Relaxed crystal structures

SrHfN2 (P63/mmc), relaxed in r2SCAN+rVV10:
{"group": "P6_3/mmc", "cell": {"a": 3.317, "c": 11.794}, "sites": [["Hf", "2a", 0, 0, 0], ["Sr", "2d", "1/3", "2/3", 0.75], ["N", "4f", "1/3", "2/3", 0.0995]]}

LiTaN2 (P63/mmc), relaxed in r2SCAN+rVV10:
{"group": "P6_3/mmc", "cell": {"a": 3.074, "c": 10.289}, "sites": [["Ta", "2a", 0, 0, 0], ["Li", "2d", "1/3", "2/3", 0.75], ["N", "4f", "1/3", "2/3", 0.1071]]}

CaTiN2 (P63/mmc), relaxed in r2SCAN+rVV10:
{"group": "P6_3/mmc", "cell": {"a": 3.103, "c": 10.93}, "sites": [["Ti", "2a", 0, 0, 0], ["Ca", "2d", "1/3", "2/3", 0.75], ["N", "4f", "1/3", "2/3", 0.1022]]}

LiNbN2 (P63/mmc), relaxed in r2SCAN:
{"group": "P6_3/mmc", "cell": {"a": 3.083, "c": 10.309}, "sites": [["Nb", "2a", 0, 0, 0], ["Li", "2d", "1/3", "2/3", 0.75], ["N", "4f", "1/3", "2/3", 0.1071]]}

BeWN2 (R3m), relaxed in r2SCAN+rVV10:
{"group": "R3m", "cell": {"a": 2.841, "c": 15.141}, "sites": [["W", "3a", 0, 0, 0], ["N", "3a", 0, 0, 0.7595], ["N", "3a", 0, 0, 0.5847], ["Be", "3a", 0, 0, 0.4778]]}

ZnWN2 (P63/mmc), relaxed in r2SCAN+rVV10:
{"group": "P6_3/mmc", "cell": {"a": 2.897, "c": 10.737}, "sites": [["Zn", "2a", 0, 0, 0], ["W", "2d", "1/3", "2/3", 0.75], ["N", "4f", "1/3", "2/3", 0.1291]]}

LiReN2 (P63/mmc), relaxed in r2SCAN+rVV10:
{"group": "P6_3/mmc", "cell": {"a": 2.802, "c": 10.664}, "sites": [["Li", "2a", 0, 0, 0], ["Re", "2d", "1/3", "2/3", 0.75], ["N", "4f", "1/3", "2/3", 0.132]]}

ZnWN2 (R3m), relaxed in r2SCAN+rVV10:
{"group": "R3m", "cell": {"a": 2.917, "c": 16.978}, "sites": [["W", "3a", 0, 0, 0], ["N", "3a", 0, 0, 0.7453], ["N", "3a", 0, 0, 0.5951], ["Zn", "3a", 0, 0, 0.4844]]}
